Relaxed point defects in Ag3PS4 (Pmn21)

Each is one defect in a periodic cell, named by the atoms that it adds and removes. Nearby atoms may have rearranged, and its site needn't be the most stable one. Unless it was free, the lattice is the bulk crystal's, which may come from another functional.

One S vacancy (Ag18P6S23, charge +2), loosely relaxed in r2SCAN:
47
Lattice="0 6.9055 -6.5122 7.6403 0 -6.5122 -7.6403 -6.9055 -6.5122" pbc="T T T"
Ag 1.842 1.459 -16.791
P -0.051 -1.404 -16.471
S -0.078 0.473 -15.617
Ag -2.276 -2.005 -13.538
Ag 2.243 -2.107 -13.34
Ag 5.642 4.82 -13.344
P -3.806 1.391 -13.207
P 3.827 1.358 -13.213
Ag -0.038 0.956 -13.072
Ag -0.046 -5.942 -12.923
S -2.1 -4.427 -12.641
S 2.086 2.343 -12.637
S -2.093 2.401 -12.615
Ag 2.434 4.775 -12.579
S -3.747 -0.455 -12.29
S 3.799 -0.508 -12.332
S -0.051 -1.375 -12
Ag -1.766 -5.011 -10.254
Ag 1.566 1.979 -10.178
Ag -1.702 2.161 -10.153
P -0.634 -1.081 -10.147
Ag 6.021 2.025 -10.098
Ag 4.475 -0.491 -9.875
Ag 3.741 5.903 -9.698
Ag -4.076 -1.033 -9.607
S 5.88 4.509 -9.416
S -1.839 -2.421 -9.324
S -1.667 4.541 -9.284
S 1.673 4.477 -9.286
S -6.08 -2.469 -9.205
S -0.104 0.479 -9.052
S 3.711 1.533 -8.756
S -3.821 -5.525 -8.735
S -3.755 1.337 -8.749
Ag -2.145 -2.043 -6.816
Ag 2.278 4.868 -6.847
P 3.844 1.446 -6.704
Ag 0.001 1.064 -6.201
S -5.497 -4.532 -6.006
S -2.163 2.381 -6.037
S 2.145 2.404 -6.027
S 4.083 -0.389 -5.824
S 0.032 -1.369 -5.482
S 0.099 5.493 -5.484
Ag 1.677 1.993 -3.618
P 0.027 -1.375 -3.418
S 0.024 0.481 -2.531

One S vacancy (Ag18P6S23, charge -2), loosely relaxed in r2SCAN:
47
Lattice="0 6.9055 -6.5122 7.6403 0 -6.5122 -7.6403 -6.9055 -6.5122" pbc="T T T"
P -0.078 -1.337 -16.444
S 0.129 0.557 -15.771
Ag 5.483 4.802 -13.37
Ag -2.197 -2.163 -13.327
Ag 1.91 -2.073 -13.244
Ag 0.025 1.028 -13.171
P 3.776 1.24 -13.151
P -3.844 1.385 -13.132
Ag 0.022 -5.962 -12.962
S -2.145 -4.599 -12.488
S -2.152 2.387 -12.522
S 2.158 2.378 -12.518
S -3.802 -0.48 -12.274
S 3.778 -0.612 -12.226
S -0.165 -1.249 -12.028
Ag 5.961 2.067 -10.113
Ag -1.677 -4.781 -9.951
Ag 2.764 -3.612 -10.048
Ag 1.747 2.064 -10.016
Ag -2.057 2.159 -9.989
P 0.059 -1.34 -9.924
Ag 3.798 6.054 -9.847
Ag 3.374 -0.986 -9.682
Ag -3.953 -1.291 -9.587
S -1.729 -2.325 -9.266
S -1.648 4.644 -9.322
S 5.848 4.589 -9.316
S -6.125 -2.467 -9.225
S -0.166 0.66 -9.216
S 1.785 4.568 -9.221
S -3.863 -5.499 -8.674
S -4.026 1.092 -8.651
S 3.884 1.344 -8.709
Ag 2.62 -2.467 -7.591
Ag -1.931 -1.948 -6.762
Ag -0.159 0.68 -6.684
P 3.816 1.313 -6.66
Ag 2.192 4.83 -6.74
S -2.145 2.263 -6.084
S 2.098 2.316 -6.099
S -5.516 -4.541 -5.889
S 3.719 -0.562 -5.881
S 0.264 -1.465 -5.458
S -0.044 5.458 -5.482
Ag 1.7 2.017 -3.682
P 0.086 -1.379 -3.416
S 0.042 0.523 -2.582

One S vacancy (Ag18P6S23, charge +1, atomic moments summing to 0.7 μB), loosely relaxed in r2SCAN:
47
Lattice="0 6.9055 -6.5122 7.6403 0 -6.5122 -7.6403 -6.9055 -6.5122" pbc="T T T"
Ag 1.834 1.455 -16.794
P -0.052 -1.383 -16.453
S -0.097 0.496 -15.612
Ag -2.229 -2.015 -13.442
Ag 5.635 4.82 -13.382
Ag 2.05 -2.029 -13.284
P -3.829 1.379 -13.21
P 3.832 1.368 -13.221
Ag -0.063 0.945 -13.005
Ag -0.032 -5.925 -12.913
S -2.112 -4.456 -12.61
S 2.087 2.341 -12.628
S -2.132 2.402 -12.618
S 3.826 -0.51 -12.384
S -3.79 -0.465 -12.296
S -0.091 -1.383 -12.018
Ag -1.746 -4.85 -10.15
Ag 1.513 1.962 -10.189
Ag -1.656 2.095 -10.182
Ag 6.007 2.049 -10.089
P -0.173 -1.367 -9.976
Ag 4.457 -0.463 -9.926
Ag 3.748 5.859 -9.698
Ag -3.984 -0.994 -9.633
S 5.897 4.51 -9.36
S -1.847 -2.387 -9.349
S -1.697 4.539 -9.324
S 1.651 4.472 -9.296
S -6.04 -2.402 -9.221
S -0.116 0.481 -9.061
S -3.761 1.388 -8.756
S -3.84 -5.572 -8.738
S 3.701 1.537 -8.746
Ag -2.123 -2.043 -6.897
Ag 2.251 4.842 -6.854
P 3.837 1.434 -6.696
Ag -0.01 1.025 -6.44
Ag 2.389 -2.129 -6.069
S -5.504 -4.514 -6.012
S -2.152 2.381 -6.031
S 2.134 2.378 -6.01
S 4.067 -0.413 -5.832
S 0.006 -1.35 -5.481
S 0.069 5.501 -5.474
Ag 1.679 2.046 -3.582
P 0.005 -1.366 -3.425
S 0.013 0.49 -2.539

One S vacancy (Ag18P6S23, charge -1, atomic moments summing to 0.6 μB), loosely relaxed in r2SCAN:
47
Lattice="0 6.9055 -6.5122 7.6403 0 -6.5122 -7.6403 -6.9055 -6.5122" pbc="T T T"
P -0.034 -1.337 -16.449
S -1.75 -2.308 -15.803
S 0.131 0.555 -15.752
Ag -2.203 -2.139 -13.303
Ag 1.94 -2.074 -13.319
Ag 5.492 4.828 -13.341
Ag -0.008 0.998 -13.161
P 3.771 1.276 -13.159
P -3.836 1.402 -13.125
Ag 0.012 -5.94 -12.94
S -2.187 -4.615 -12.514
S -2.145 2.413 -12.531
S 2.129 2.375 -12.535
S 3.773 -0.592 -12.302
S -3.792 -0.459 -12.255
S -0.097 -1.29 -12.023
Ag 5.92 2.106 -10.097
Ag -1.692 -4.836 -9.997
Ag 2.645 -3.689 -9.972
Ag -2.022 2.087 -10.026
Ag 1.716 2.121 -10.024
P 0.15 -1.34 -9.943
Ag 3.528 -1.078 -9.759
Ag 3.775 6.004 -9.776
Ag -3.793 -1.276 -9.582
S -6.035 -2.431 -9.275
S -1.573 -2.391 -9.253
S -1.708 4.594 -9.307
S -0.109 0.618 -9.2
S 1.7 4.58 -9.204
S -3.876 -5.492 -8.667
S -4.031 1.143 -8.68
S 3.83 1.28 -8.747
Ag 2.562 -2.421 -7.477
Ag -1.962 -1.925 -6.813
Ag -0.148 0.74 -6.663
P 3.777 1.295 -6.694
Ag 2.211 4.841 -6.732
S -2.164 2.297 -6.079
S 2.079 2.306 -6.095
S -5.514 -4.507 -5.878
S 3.686 -0.582 -5.881
S -0.024 5.484 -5.487
S 0.189 -1.439 -5.444
Ag 1.671 2.014 -3.655
P 0.01 -1.357 -3.411
S -0.025 0.532 -2.576

One Ag vacancy (Ag17P6S24, charge -1), loosely relaxed in r2SCAN:
47
Lattice="0 6.9055 -6.5122 7.6403 0 -6.5122 -7.6403 -6.9055 -6.5122" pbc="T T T"
P 0.008 -1.304 -16.451
S -1.679 -2.335 -15.808
S 0.189 0.587 -15.768
Ag 5.49 4.83 -13.382
Ag -2.054 -2.06 -13.326
Ag 2.188 -2.128 -13.328
Ag 0.025 0.968 -13.212
P -3.842 1.377 -13.192
P 3.796 1.353 -13.224
Ag 0.086 -5.903 -12.892
S -2.103 2.338 -12.59
S -2.113 -4.551 -12.54
S 2.133 2.366 -12.498
S -3.789 -0.515 -12.367
S 3.859 -0.506 -12.343
S 0.053 -1.303 -11.993
Ag -1.649 -4.85 -10.052
Ag -1.929 2.001 -10.097
Ag 1.753 2.013 -10.064
Ag 6.01 2.099 -10.13
P 0.018 -1.323 -9.938
Ag -3.86 -0.96 -9.703
Ag 3.708 -1.012 -9.696
Ag 3.782 5.882 -9.7
S -1.706 -2.32 -9.355
S -5.984 -2.389 -9.29
S 1.625 -2.418 -9.309
S 1.638 4.523 -9.278
S -1.729 4.551 -9.334
S -0.073 0.574 -9.127
S -3.797 -5.553 -8.743
S -4.012 1.397 -8.725
S 3.875 1.364 -8.727
Ag -2.134 -2.093 -6.883
Ag 2.124 -2.073 -6.867
Ag 2.133 4.861 -6.823
P 3.844 1.357 -6.676
Ag -0.008 0.97 -6.517
S -2.141 2.359 -6.08
S 2.147 2.362 -6.047
S -5.449 -4.546 -5.917
S 3.829 -0.512 -5.828
S 0.002 -1.364 -5.479
S -0.023 5.498 -5.487
Ag 1.696 2.038 -3.58
P -0.031 -1.353 -3.43
S -0.021 0.506 -2.551

One interstitial S atom (Ag18P6S25, charge -2), relaxed in r2SCAN:
49
Lattice="0 6.9055 -6.5122 7.6403 0 -6.5122 -7.6403 -6.9055 -6.5122" pbc="T T T"
P 0.004 -1.551 -16.524
S 0.094 0.387 -16.07
Ag -0.045 1.237 -13.721
Ag 5.477 4.614 -13.468
P -3.818 1.225 -13.354
Ag 1.533 -2.388 -13.257
Ag -1.574 -2.316 -13.273
P 3.738 1.201 -13.208
S -2.159 2.344 -12.785
Ag 0.007 -6.036 -12.678
S -3.641 -0.683 -12.583
S 3.686 -0.71 -12.524
S 2.067 2.186 -12.477
S -2.152 -4.623 -12.383
S 0.018 -0.807 -12.034
S 0.288 -3.537 -10.505
Ag -2.065 2.115 -10.325
Ag 6.123 1.915 -10.171
Ag -4.237 -0.918 -10.136
P -0.069 -1.43 -10.016
Ag 3.951 -0.745 -10.024
Ag 1.735 1.921 -9.98
Ag 3.845 5.642 -9.802
Ag -1.915 -4.398 -9.646
S -1.758 4.564 -9.414
S -5.982 -2.569 -9.281
S -0.297 0.772 -9.316
S 1.651 4.444 -9.289
S 5.975 4.367 -9.296
S -1.999 -1.84 -9.235
Ag 2.353 -3.656 -9.127
S -3.788 -5.773 -8.899
S 1.739 -1.308 -8.815
S -4.03 1.262 -8.743
S 3.931 1.523 -8.74
Ag -0.089 0.9 -6.856
Ag -1.881 -1.976 -6.769
Ag 2.166 4.705 -6.808
P 3.87 1.337 -6.698
Ag 2.344 -2.323 -6.521
S 2.1 2.216 -6.089
S -5.414 -4.766 -5.996
S -2.216 2.198 -6.04
S 4 -0.558 -5.886
S -0.027 5.222 -5.563
S 0.129 -1.295 -5.455
Ag 1.698 1.894 -3.651
P 0.007 -1.392 -3.415
S 0.032 0.419 -2.453

One interstitial S atom (Ag18P6S25, charge -1, atomic moments summing to 0.8 μB), loosely relaxed in r2SCAN:
49
Lattice="0 6.9055 -6.5122 7.6403 0 -6.5122 -7.6403 -6.9055 -6.5122" pbc="T T T"
P -0.053 -1.55 -16.515
S -0.007 0.389 -16.041
Ag 0.049 1.14 -13.682
Ag 5.454 4.668 -13.449
Ag -1.637 -2.302 -13.287
P -3.793 1.255 -13.304
Ag 1.534 -2.479 -13.24
P 3.761 1.235 -13.226
S -2.091 2.323 -12.799
Ag 0.072 -6.066 -12.738
S -3.648 -0.658 -12.551
S 3.692 -0.675 -12.556
S 2.082 2.226 -12.509
S -2.094 -4.658 -12.424
S 0.04 -0.935 -12.002
Ag -1.785 2.131 -10.363
S 0.245 -3.614 -10.178
Ag -4.332 -0.857 -10.123
Ag 4.191 -0.543 -10.098
Ag 6.088 1.915 -10.145
P -0.059 -1.485 -9.982
Ag 1.601 1.856 -10.016
Ag -2.043 -4.383 -9.757
Ag 3.787 5.655 -9.787
S -1.766 4.541 -9.407
Ag 2.564 -3.639 -9.287
S -6.021 -2.526 -9.257
S -2.06 -1.896 -9.321
S 1.626 4.399 -9.301
S 5.917 4.368 -9.301
S -0.32 0.606 -9.167
S 1.898 -1.35 -9.048
S -3.869 -5.742 -8.853
S -3.886 1.278 -8.773
S 3.863 1.59 -8.712
Ag -1.95 -2.021 -6.837
Ag 2.158 4.758 -6.83
Ag 2.217 -2.267 -6.669
Ag -0.014 0.964 -6.701
P 3.871 1.335 -6.676
S -2.205 2.243 -6.048
S 2.15 2.289 -6.029
S -5.384 -4.751 -5.892
S 3.921 -0.559 -5.879
S -0.039 5.219 -5.55
S 0.066 -1.336 -5.479
Ag 1.606 1.948 -3.62
P -0.003 -1.422 -3.432
S 0.01 0.391 -2.46

One interstitial Ag atom (Ag19P6S24, charge +1), loosely relaxed in r2SCAN:
49
Lattice="0 6.9055 -6.5122 7.6403 0 -6.5122 -7.6403 -6.9055 -6.5122" pbc="T T T"
Ag 1.003 1.288 -17.733
P -0.129 -1.468 -16.444
S 0.006 0.442 -15.694
Ag 2.14 -1.702 -13.466
Ag 5.313 4.833 -13.424
Ag -2.237 -1.955 -13.307
P -3.686 1.398 -13.247
P 3.86 1.358 -13.184
Ag 0.151 0.781 -13.065
S -1.924 2.305 -12.707
S -2.236 -4.459 -12.584
S 2.14 2.345 -12.593
S 3.912 -0.47 -12.26
S -3.862 -0.39 -12.242
S 0.008 -1.499 -11.957
Ag 2.988 -3.883 -10.173
Ag 1.664 2.016 -10.153
Ag -1.812 2.094 -10.211
Ag -1.694 -4.857 -10.144
Ag 5.845 2.051 -10.115
P -0.079 -1.32 -9.916
Ag -3.985 -1.25 -9.587
Ag 3.673 -1.045 -9.608
Ag 3.65 5.792 -9.525
S -1.794 4.547 -9.351
S -1.746 -2.374 -9.319
S 5.823 4.497 -9.255
S -6.131 -2.501 -9.22
S -0.136 0.58 -9.155
S 1.532 4.471 -9.241
S 1.515 -2.275 -9
S -3.78 -5.592 -8.772
S -3.811 1.167 -8.722
S 3.73 1.354 -8.719
Ag -2.102 -2.059 -6.85
Ag 2.261 4.883 -6.843
Ag 6.822 0.447 -6.726
P 3.717 1.412 -6.674
Ag -0.074 0.952 -6.567
Ag 2.251 -2.053 -6.545
S -5.231 -4.258 -6.107
S -2.13 2.418 -6.069
S 2.03 2.391 -6.036
S 3.881 -0.405 -5.705
S -0.006 -1.354 -5.472
S -0.004 5.343 -5.474
Ag 1.733 1.965 -3.589
P -0.084 -1.357 -3.437
S -0.073 0.524 -2.608

S in place of one Ag atom (Ag17P6S25, charge +1), loosely relaxed in r2SCAN:
48
Lattice="0 6.9055 -6.5122 7.6403 0 -6.5122 -7.6403 -6.9055 -6.5122" pbc="T T T"
P -0.076 -1.41 -16.401
S -0.001 0.481 -15.718
Ag -2.396 -2.076 -13.358
Ag 1.968 -1.671 -13.369
Ag 5.449 4.839 -13.34
Ag 0.15 0.965 -13.204
P 3.921 1.304 -13.2
P -3.669 1.436 -13.058
S 2.203 2.324 -12.575
S -2.191 -4.57 -12.515
S -1.972 2.372 -12.453
S -0.217 -1.311 -12.085
S -3.863 -0.362 -12.138
S 1.638 -4.216 -10.614
Ag -1.889 -5.051 -10.073
P -0.085 -1.353 -10.068
Ag 1.668 2.105 -10.135
Ag 5.933 2.05 -10.066
Ag -1.601 1.946 -9.952
Ag 4.212 -0.814 -9.772
S 1.866 -2.343 -9.706
Ag 3.813 6.07 -9.682
Ag -3.868 -1.171 -9.498
S -1.61 -2.463 -9.299
S -1.588 4.454 -9.272
S 5.845 4.521 -9.278
S -6.055 -2.44 -9.2
S 1.754 4.547 -9.236
S 0.168 0.377 -9.044
S -3.766 1.25 -8.695
S 3.768 1.388 -8.717
S -3.94 -5.41 -8.558
Ag 2.334 -2.251 -7.094
Ag -1.934 -2.051 -6.83
Ag 2.238 4.966 -6.8
P 3.759 1.352 -6.669
Ag 7.067 0.494 -6.575
Ag 0.004 0.998 -6.298
S -5.503 -4.264 -6.068
S -2.092 2.374 -6.022
S 2.118 2.426 -6.044
S -3.705 -0.562 -5.816
S 3.718 -0.532 -5.838
S 0.159 -1.399 -5.459
S 0.029 5.307 -5.43
Ag 1.537 2.067 -3.645
P 0.071 -1.4 -3.416
S -0.017 0.48 -2.556

S in place of one P atom (Ag18P5S25, charge +1), loosely relaxed in r2SCAN:
48
Lattice="0 6.9055 -6.5122 7.6403 0 -6.5122 -7.6403 -6.9055 -6.5122" pbc="T T T"
Ag 1.815 2.006 -16.589
P -0.014 -1.339 -16.466
S -1.707 -2.339 -15.841
S -0.005 0.539 -15.625
Ag -2.129 -2.061 -13.403
Ag 2.195 -2.056 -13.354
Ag 5.518 4.873 -13.365
P -3.806 1.364 -13.195
P 3.824 1.352 -13.19
Ag 0.001 -5.933 -12.998
Ag -0.022 0.918 -13.031
S -2.125 -4.545 -12.591
S 2.111 2.329 -12.559
S -2.109 2.376 -12.569
S -3.756 -0.495 -12.324
S 3.86 -0.505 -12.32
S 0.016 -1.408 -11.984
Ag -1.753 -4.874 -10.129
Ag 1.643 2.043 -10.078
Ag -1.55 2.092 -10.113
Ag 5.965 2.074 -10.098
S -0.028 -1.356 -9.943
Ag -3.923 -1.004 -9.669
Ag 3.781 5.93 -9.725
Ag 3.783 -1.062 -9.641
S -6.002 -2.392 -9.27
S -1.715 -2.358 -9.323
S 1.663 -2.419 -9.283
S -1.689 4.533 -9.32
S 1.665 4.531 -9.3
S -0.025 0.493 -9.011
S 3.823 1.343 -8.764
S -3.832 -5.516 -8.733
S -3.747 1.368 -8.736
Ag -2.115 -2.079 -6.846
Ag 2.125 -2.106 -6.83
Ag 2.182 4.902 -6.846
P 3.822 1.355 -6.713
Ag -0.004 1.111 -6.3
S 2.158 2.414 -6.071
S -5.495 -4.543 -6.03
S -2.164 2.408 -6.033
S 3.813 -0.502 -5.847
S 0.009 -1.327 -5.498
S 0.022 5.532 -5.486
Ag 1.667 2.029 -3.641
P -0.004 -1.35 -3.446
S -0.016 0.51 -2.577

Ag in place of one S atom (Ag19P6S23, charge +1), relaxed in r2SCAN:
48
Lattice="0 6.9055 -6.5122 7.6403 0 -6.5122 -7.6403 -6.9055 -6.5122" pbc="T T T"
Ag 2.289 2.473 -16.702
P -0.093 -1.303 -16.439
Ag -1.206 0.543 -15.273
Ag -2.154 -2.071 -13.531
Ag 2.104 -2.031 -13.366
Ag 5.555 4.842 -13.364
P -3.793 1.289 -13.195
P 3.799 1.319 -13.232
Ag -0.047 -6.03 -12.944
Ag 0.038 0.98 -12.657
S -2.098 2.362 -12.666
S 2.115 2.39 -12.663
S -2.091 -4.531 -12.594
S -3.721 -0.548 -12.311
S 3.72 -0.491 -12.271
S -0.052 -1.431 -11.941
Ag -2.509 -4.206 -10.21
Ag 6.051 1.896 -10.206
Ag 1.799 1.995 -10.204
Ag -1.712 2.095 -10.159
P -0.044 -1.282 -9.891
Ag -3.972 -1.179 -9.744
Ag 3.774 5.502 -9.696
Ag 3.739 -1.074 -9.608
S 5.957 4.329 -9.399
S -6.07 -2.399 -9.254
S -1.729 4.54 -9.326
S 1.599 4.397 -9.224
S 1.586 -2.317 -9.143
S -1.721 -2.183 -9.092
S 0.014 0.605 -9.103
S -3.772 -5.81 -8.751
S -3.809 1.199 -8.777
S 3.892 1.327 -8.756
Ag 2.184 4.868 -6.806
Ag 2.279 -1.997 -6.716
P 3.862 1.335 -6.712
Ag -2.132 -1.974 -6.597
Ag 0.001 0.982 -6.42
S -5.497 -4.602 -6.123
S -2.169 2.341 -6.1
S 2.178 2.369 -6.102
S 3.94 -0.475 -5.752
S 0.064 -1.396 -5.454
S 0.035 5.457 -5.485
Ag 1.594 2.07 -3.708
P 0.003 -1.402 -3.408
S 0.075 0.462 -2.549

Ag in place of one S atom (Ag19P6S23, charge -1), loosely relaxed in r2SCAN:
48
Lattice="0 6.9055 -6.5122 7.6403 0 -6.5122 -7.6403 -6.9055 -6.5122" pbc="T T T"
P 0.485 -1.546 -16.447
S -1.389 -2.349 -15.865
Ag 1.206 0.743 -15.842
Ag -1.683 0.192 -15.479
Ag -0.073 1.51 -13.54
Ag -1.725 -2.075 -13.398
Ag 1.618 -2.531 -13.325
Ag 5.636 4.82 -13.295
P 3.744 1.309 -13.227
P -3.89 1.331 -13.062
S 3.679 -0.581 -12.488
S -2.238 2.433 -12.46
S 2.148 2.425 -12.53
S -3.665 -0.612 -12.42
S -2.261 -4.428 -12.344
S 0.124 -0.889 -12.055
Ag -0.255 -5.915 -11.942
Ag 6.112 2.093 -10.212
Ag 1.988 2.028 -10.077
P 0.064 -1.079 -10.005
Ag -1.883 2.066 -10.029
Ag -3.995 -1.02 -9.87
Ag 3.748 -0.887 -9.883
Ag 3.254 6.379 -9.9
Ag -0.737 -4.282 -9.516
S 1.639 -2.226 -9.371
S -1.674 -2.031 -9.418
S -5.692 -2.919 -9.322
S 1.649 4.509 -9.348
S -1.775 4.574 -9.297
S 0.045 0.77 -9.119
S -4.013 1.356 -8.765
S 4.06 1.386 -8.758
S -3.837 -5.374 -8.596
Ag -2.143 -2.031 -6.931
Ag 2.167 -2.008 -6.922
Ag 2.186 4.881 -6.928
P 3.893 1.4 -6.71
Ag -0.097 0.847 -6.497
S 2.097 2.314 -6.293
S -2.172 2.307 -6.133
S 3.893 -0.497 -5.866
S -5.505 -4.734 -5.628
S -0.029 -1.478 -5.511
S 0.15 5.372 -5.522
Ag 1.441 1.763 -3.991
P -0.069 -1.408 -3.453
S -0.011 0.42 -2.547

Ag in place of one S atom (Ag19P6S23, charge -3), loosely relaxed in r2SCAN:
48
Lattice="0 6.9055 -6.5122 7.6403 0 -6.5122 -7.6403 -6.9055 -6.5122" pbc="T T T"
P 0.021 -1.641 -16.749
Ag -0.093 0.274 -15.343
Ag -1.954 -2.166 -13.816
Ag 1.538 -2.588 -13.637
Ag 5.528 4.719 -13.363
P 3.77 1.344 -13.247
P -3.836 1.364 -13.166
S -0.009 -0.781 -13.137
Ag 0.09 1.753 -13.059
S -2.162 -4.348 -12.502
S -2.274 2.545 -12.49
S 2.372 2.654 -12.462
S 3.496 -0.497 -12.444
S -3.603 -0.502 -12.347
Ag -0.132 -5.822 -11.548
Ag 6.094 1.68 -10.332
Ag 1.715 1.939 -10.181
Ag -1.954 1.995 -10.064
P -0.109 -1.189 -9.991
Ag 3.777 -0.854 -9.902
Ag -4.062 -1.067 -9.803
S 5.907 4.168 -9.806
S -5.926 -2.761 -9.657
Ag 1.286 -4.458 -9.568
Ag -1.461 -4.442 -9.537
Ag 3.893 5.691 -9.461
S -1.78 4.545 -9.35
S 1.659 4.401 -9.219
S 1.663 -2.051 -9.122
S -0.08 0.705 -9.075
S -1.809 -2.04 -9.043
S -4.113 1.332 -8.773
S 3.938 1.413 -8.751
S -3.625 -5.66 -8.715
Ag 2.336 -1.716 -6.779
Ag 2.404 4.802 -6.784
P 3.957 1.427 -6.697
Ag -2.137 -1.795 -6.586
Ag 0.107 0.697 -6.534
S -2.052 2.178 -6.246
S 2.159 2.252 -6.11
S -5.546 -4.671 -5.963
S 0.099 5.445 -5.806
S 4.12 -0.392 -5.734
S 0.084 -1.547 -5.402
Ag 1.853 1.644 -3.658
P 0.004 -1.455 -3.342
S 0.054 0.374 -2.479

Ag in place of one S atom (Ag19P6S23, charge -2, atomic moments summing to 0.7 μB), relaxed in r2SCAN:
48
Lattice="0 6.9055 -6.5122 7.6403 0 -6.5122 -7.6403 -6.9055 -6.5122" pbc="T T T"
P 0.024 -1.606 -16.738
Ag -0.063 0.307 -15.306
Ag -2.123 -2.184 -13.727
Ag 1.679 -2.601 -13.609
Ag 5.505 4.733 -13.377
S -0.023 -0.912 -13.222
P -3.791 1.344 -13.177
P 3.762 1.359 -13.239
Ag 0.121 1.508 -12.756
S -2.145 -4.416 -12.482
S 3.513 -0.494 -12.455
S -2.21 2.513 -12.529
S 2.326 2.641 -12.465
S -3.608 -0.518 -12.335
Ag -0.094 -5.908 -11.601
Ag 6.094 1.731 -10.326
Ag 1.722 1.934 -10.147
Ag -1.92 2.057 -10.075
P -0.114 -1.148 -10.013
Ag 3.763 -0.81 -9.899
Ag -3.973 -0.974 -9.764
Ag -1.498 -4.472 -9.693
Ag 1.31 -4.455 -9.696
S 5.939 4.233 -9.733
S -5.896 -2.641 -9.648
Ag 3.842 5.689 -9.496
S -1.792 4.586 -9.349
S 1.645 -2.057 -9.192
S 1.635 4.411 -9.216
S -1.771 -2.083 -9.078
S -0.098 0.716 -9.044
S -4.108 1.392 -8.773
S -3.617 -5.672 -8.727
S 3.941 1.441 -8.741
Ag 2.271 -1.743 -6.837
Ag 2.402 4.787 -6.798
P 3.937 1.395 -6.683
Ag -2.156 -1.828 -6.626
Ag 0.081 0.715 -6.51
S -2.073 2.212 -6.223
S 2.157 2.256 -6.095
S -5.493 -4.678 -5.947
S 0.091 5.411 -5.785
S 4.056 -0.436 -5.749
S 0.062 -1.535 -5.41
Ag 1.841 1.715 -3.648
P -0.006 -1.424 -3.353
S 0.056 0.41 -2.488

P in place of one S atom (Ag18P7S23, charge -1), loosely relaxed in r2SCAN:
48
Lattice="0 6.9055 -6.5122 7.6403 0 -6.5122 -7.6403 -6.9055 -6.5122" pbc="T T T"
Ag 1.602 1.98 -16.748
P -0.023 -1.276 -16.498
P -0.011 0.616 -15.623
Ag -2.155 -1.872 -13.486
Ag 2.17 -1.887 -13.507
Ag 5.493 4.853 -13.379
Ag -0.044 0.749 -13.222
P -3.809 1.397 -13.218
P 3.838 1.359 -13.184
Ag -0.006 -5.741 -12.638
S -2.224 -4.4 -12.618
S -2.087 2.337 -12.568
S 2.129 2.326 -12.553
S 3.865 -0.501 -12.304
S -3.841 -0.447 -12.31
S 0.017 -1.444 -11.951
Ag -1.603 -4.887 -10.226
Ag -1.713 2.015 -10.106
Ag 1.736 2.007 -10.102
Ag 6.067 2.036 -10.082
P -0.018 -1.378 -9.91
Ag 3.745 -1.068 -9.647
Ag -3.91 -1.03 -9.627
Ag 3.815 5.863 -9.575
S -6.011 -2.428 -9.372
S 5.96 4.499 -9.374
S -1.724 -2.361 -9.3
S -1.701 4.514 -9.333
S 1.662 4.497 -9.286
S 1.636 -2.421 -9.227
S -0.003 0.503 -9.078
S -3.81 -5.52 -8.749
S 3.847 1.331 -8.747
S -3.811 1.371 -8.711
Ag -2.103 -2.089 -6.824
Ag 2.257 -2.078 -6.785
Ag 2.139 4.862 -6.817
P 3.804 1.376 -6.698
Ag -0.053 0.972 -6.453
S -5.426 -4.39 -6.081
S 2.093 2.355 -6.07
S -2.138 2.395 -6.016
S 3.881 -0.454 -5.774
S -0.015 5.567 -5.55
S 0.045 -1.384 -5.472
Ag 1.65 1.997 -3.581
P -0.007 -1.37 -3.423
S -0.005 0.449 -2.492
